Relaxed point defects in CuTmO2 (P63/mmc)

Each is one defect in a periodic cell, named by the atoms that it adds and removes. Nearby atoms may have rearranged, and its site needn't be the most stable one. Unless it was free, the lattice is the bulk crystal's, which may come from another functional.

Ca in place of one Tm atom (CaCu18O36Tm17, charge -1), relaxed in r2SCAN:
72
Lattice="10.3248 0 0 5.1624 8.9416 0 0 0 11.3295" pbc="T T T"
Tm 5.163 2.982 0
Tm 8.615 2.964 -0.001
Tm 10.326 5.961 -0.001
O 3.45 1.991 1.04
O 6.876 1.992 1.042
O 5.164 4.959 1.042
O 8.609 4.969 1.012
O 12.042 4.969 1.01
O 10.325 7.944 1.012
O 10.328 2.094 1.054
O 6.977 7.895 1.054
O 13.676 7.894 1.054
Cu 3.453 1.994 2.85
Cu 8.607 4.968 2.822
Cu 12.046 4.968 2.821
Cu 10.326 7.947 2.822
Cu 6.872 1.994 2.852
Cu 10.329 2.06 2.854
Cu 5.163 4.954 2.852
Cu 6.947 7.914 2.855
Cu 13.705 7.911 2.855
O 8.599 4.965 4.64
O 12.05 4.965 4.639
O 10.325 7.952 4.64
O 3.449 1.991 4.665
O 6.875 1.991 4.667
O 10.325 1.989 4.667
O 5.162 4.959 4.667
O 6.885 7.946 4.667
O 13.764 7.945 4.668
Tm 10.326 5.961 5.639
Tm 0 0 5.661
Tm 5.162 2.98 5.688
Tm 8.605 2.984 5.664
Tm 12.046 2.985 5.662
Tm 6.886 5.959 5.665
Tm 13.763 5.958 5.664
Tm 8.608 8.94 5.663
Tm 12.043 8.94 5.665
O 1.724 0.996 6.654
O 5.163 0.988 6.686
O 8.603 0.995 6.656
O 3.437 3.977 6.686
O 6.889 3.976 6.687
O 10.326 3.984 6.661
O 8.614 6.95 6.661
O 12.038 6.95 6.663
O 5.163 6.953 6.656
Cu 1.784 1.03 8.467
Cu 5.163 0.995 8.503
Cu 8.542 1.029 8.469
Cu 3.443 3.973 8.503
Cu 6.883 3.973 8.505
Cu 10.326 3.99 8.475
Cu 5.162 6.882 8.469
Cu 8.618 6.947 8.476
Cu 12.033 6.946 8.477
O 1.815 1.047 10.269
O 5.165 1 10.314
O 8.513 1.048 10.27
O 3.448 3.973 10.314
O 6.881 3.972 10.316
O 10.326 3.985 10.286
O 5.164 6.848 10.271
O 8.614 6.951 10.286
O 12.039 6.95 10.288
Ca 0.001 0.001 11.327
Tm 3.425 0.002 11.327
Tm 6.903 0.001 11.328
Tm 1.715 2.965 11.325
Tm 3.452 5.976 11.328
Tm 6.876 5.976 11.328
